Relaxed structures from a DFT study of Zn on Si's site next to interstitial O in Si (Fd-3m)

They can include metastable forms, forms that only their symmetry keeps from distorting, and reference structures, such as a clean host or a free molecule. Many lattices were held, and may come from another functional. Learned potentials proposed many of the starting structures, and made any amorphous part.

A supercell with the defect (1 O, 215 Si and 1 Zn atoms, charge -1, net moment 1 μB), relaxed in HSE06:
217
Lattice="16.3327 0 0 0 0 16.3327 0 -16.3327 0" pbc="T T T"
Si 0.681 -15.653 0.678
Si 11.582 -15.653 0.672
Si 6.136 -15.646 0.695
Si 3.402 -12.924 0.686
Si 8.853 -12.93 0.679
Si 14.295 -12.939 0.67
Si 0.681 -10.208 0.68
Si 6.125 -10.206 0.683
Si 11.571 -10.213 0.674
Si 3.398 -7.48 0.688
Si 8.845 -7.487 0.678
Si 14.289 -7.502 0.676
Si 0.682 -4.766 0.681
Si 6.117 -4.762 0.683
Si 11.565 -4.767 0.672
Si 3.404 -2.041 0.684
Si 8.838 -2.039 0.682
Si 14.293 -2.042 0.675
Si 4.763 -14.288 2.046
Si 10.217 -14.294 2.032
Si 15.653 -14.294 2.042
Si 2.041 -11.564 2.047
Si 7.487 -11.571 2.04
Si 12.931 -11.579 2.03
Si 10.205 -8.853 2.036
Si 15.65 -8.853 2.035
Si 4.76 -8.845 2.043
Si 7.476 -6.128 2.038
Si 12.923 -6.139 2.026
Si 4.758 -3.401 2.049
Si 10.187 -3.41 2.021
Si 15.65 -3.405 2.039
Si 2.04 -0.682 2.043
Si 7.486 -0.679 2.047
Si 12.935 -0.682 2.04
Si 2.038 -6.118 2.052
Si 3.399 -15.651 3.406
Si 14.297 -15.655 3.411
Si 8.847 -15.648 3.392
Si 0.681 -12.931 3.404
Si 6.122 -12.925 3.404
Si 11.572 -12.935 3.397
Si 3.399 -10.2 3.408
Si 8.845 -10.21 3.402
Si 14.289 -10.212 3.386
Si 0.673 -7.495 3.394
Si 6.117 -7.484 3.405
Si 11.562 -7.49 3.396
Si 3.394 -4.752 3.42
Si 8.833 -4.765 3.396
Si 14.277 -4.775 3.381
Si 0.674 -2.042 3.404
Si 6.123 -2.039 3.404
Si 11.531 -2.04 3.364
Si 15.65 -11.558 4.75
Si 12.922 -8.861 4.749
Si 15.632 -6.145 4.743
Si 12.861 -3.428 4.696
Si 10.196 -0.678 4.749
Si 2.033 -14.3 4.773
Si 7.489 -14.288 4.756
Si 12.93 -14.291 4.764
Si 4.757 -11.566 4.765
Si 10.208 -11.574 4.757
Si 7.476 -8.85 4.761
Si 2.038 -8.837 4.771
Si 4.758 -6.119 4.77
Si 10.187 -6.136 4.753
Si 2.026 -3.39 4.783
Si 7.481 -3.401 4.765
Si 4.765 -0.678 4.765
Si 15.648 -0.696 4.777
Si 14.181 -2.055 6.034
Si 11.553 -15.657 6.11
Si 6.135 -15.647 6.121
Si 3.402 -12.93 6.127
Si 8.844 -12.927 6.121
Si 14.297 -12.914 6.107
Si 0.681 -10.209 6.124
Si 6.116 -10.204 6.126
Si 11.564 -10.214 6.121
Si 3.393 -7.468 6.136
Si 8.833 -7.492 6.123
Si 14.276 -7.506 6.114
Si 0.649 -4.784 6.104
Si 6.121 -4.76 6.129
Si 11.541 -4.779 6.111
Si 3.407 -2.028 6.138
Si 8.848 -2.042 6.122
Si 0.67 -15.65 6.15
Si 15.407 -3.547 7.342
Si 10.207 -14.287 7.479
Si 15.624 -14.275 7.477
Si 4.816 -14.247 7.48
Si 2.039 -11.572 7.491
Si 7.493 -11.555 7.481
Si 12.928 -11.571 7.481
Si 10.186 -8.866 7.478
Si 15.648 -8.85 7.483
Si 4.756 -8.838 7.488
Si 12.86 -6.193 7.462
Si 2.025 -6.105 7.497
Si 7.482 -6.123 7.487
Si 4.767 -3.392 7.495
Si 10.208 -3.403 7.486
Si 7.493 -0.676 7.486
Si 12.911 -0.668 7.464
Si 2.15 -0.573 7.504
O 16.141 -2.521 8.369
Si 14.287 -15.651 8.8
Si 8.856 -15.65 8.848
Si 0.681 -12.942 8.847
Si 11.557 -12.92 8.848
Si 3.403 -10.206 8.847
Si 8.837 -10.205 8.849
Si 14.292 -10.214 8.847
Si 0.674 -7.486 8.847
Si 6.123 -7.483 8.849
Si 11.529 -7.525 8.849
Si 14.181 -4.855 8.833
Si 8.848 -4.767 8.847
Si 11.578 -2.045 8.842
Si 3.491 -15.573 8.867
Si 6.154 -12.902 8.854
Si 3.407 -4.748 8.86
Si 6.135 -2.035 8.854
Si 0.997 -1.735 9.153
Si 7.502 -14.281 10.21
Si 12.929 -14.302 10.159
Si 2.092 -14.248 10.221
Si 10.206 -11.557 10.204
Si 15.657 -11.577 10.207
Si 4.786 -11.544 10.211
Si 2.04 -8.846 10.208
Si 7.485 -8.84 10.209
Si 12.934 -8.848 10.206
Si 4.765 -6.123 10.21
Si 10.196 -6.138 10.211
Si 15.648 -6.112 10.193
Si 7.493 -3.403 10.211
Si 12.914 -3.422 10.219
Si 4.797 -0.663 10.224
Si 10.218 -0.684 10.205
Si 2.149 -3.384 10.317
Zn 15.544 -0.516 10.371
Si 14.302 -12.965 11.546
Si 11.596 -15.663 11.558
Si 0.816 -15.624 11.599
Si 6.15 -15.638 11.583
Si 3.435 -12.895 11.575
Si 8.863 -12.927 11.572
Si 0.681 -10.21 11.569
Si 6.136 -10.194 11.575
Si 11.582 -10.216 11.568
Si 3.399 -7.482 11.569
Si 8.847 -7.496 11.573
Si 14.297 -7.478 11.566
Si 6.136 -4.767 11.573
Si 11.554 -4.777 11.563
Si 0.671 -4.738 11.572
Si 14.289 -2.087 11.571
Si 3.492 -2.021 11.649
Si 8.856 -2.041 11.571
Si 4.773 -14.284 12.937
Si 10.229 -14.301 12.92
Si 15.689 -14.309 12.912
Si 2.045 -11.565 12.935
Si 7.494 -11.568 12.93
Si 12.949 -11.592 12.914
Si 10.217 -8.855 12.927
Si 4.763 -8.843 12.933
Si 15.654 -8.846 12.927
Si 2.033 -6.117 12.922
Si 7.49 -6.132 12.933
Si 12.931 -6.123 12.929
Si 10.208 -3.408 12.933
Si 15.626 -3.411 12.947
Si 7.504 -0.678 12.939
Si 12.931 -0.728 12.919
Si 4.817 -3.408 12.974
Si 2.095 -0.668 12.976
Si 14.302 -15.673 14.256
Si 3.437 -15.645 14.327
Si 8.863 -15.648 14.294
Si 0.679 -12.929 14.292
Si 6.133 -12.926 14.296
Si 11.582 -12.937 14.284
Si 3.402 -10.203 14.297
Si 8.854 -10.209 14.291
Si 14.296 -10.219 14.281
Si 0.681 -7.485 14.291
Si 6.123 -7.484 14.295
Si 11.574 -7.491 14.286
Si 3.402 -4.761 14.291
Si 8.846 -4.766 14.292
Si 14.298 -4.781 14.307
Si 0.683 -2.043 14.282
Si 6.156 -2.035 14.32
Si 11.559 -2.039 14.299
Si 12.949 -14.306 15.63
Si 10.215 -11.576 15.645
Si 12.933 -8.859 15.641
Si 7.486 -8.849 15.65
Si 10.209 -6.131 15.646
Si 12.929 -3.406 15.649
Si 15.657 -0.682 15.643
Si 2.046 -14.285 15.657
Si 7.493 -14.291 15.653
Si 4.765 -11.566 15.654
Si 15.658 -11.568 15.653
Si 2.041 -8.842 15.657
Si 4.758 -6.124 15.655
Si 15.651 -6.138 15.664
Si 2.04 -3.399 15.651
Si 7.495 -3.408 15.665
Si 4.787 -0.678 15.678
Si 10.206 -0.684 15.663
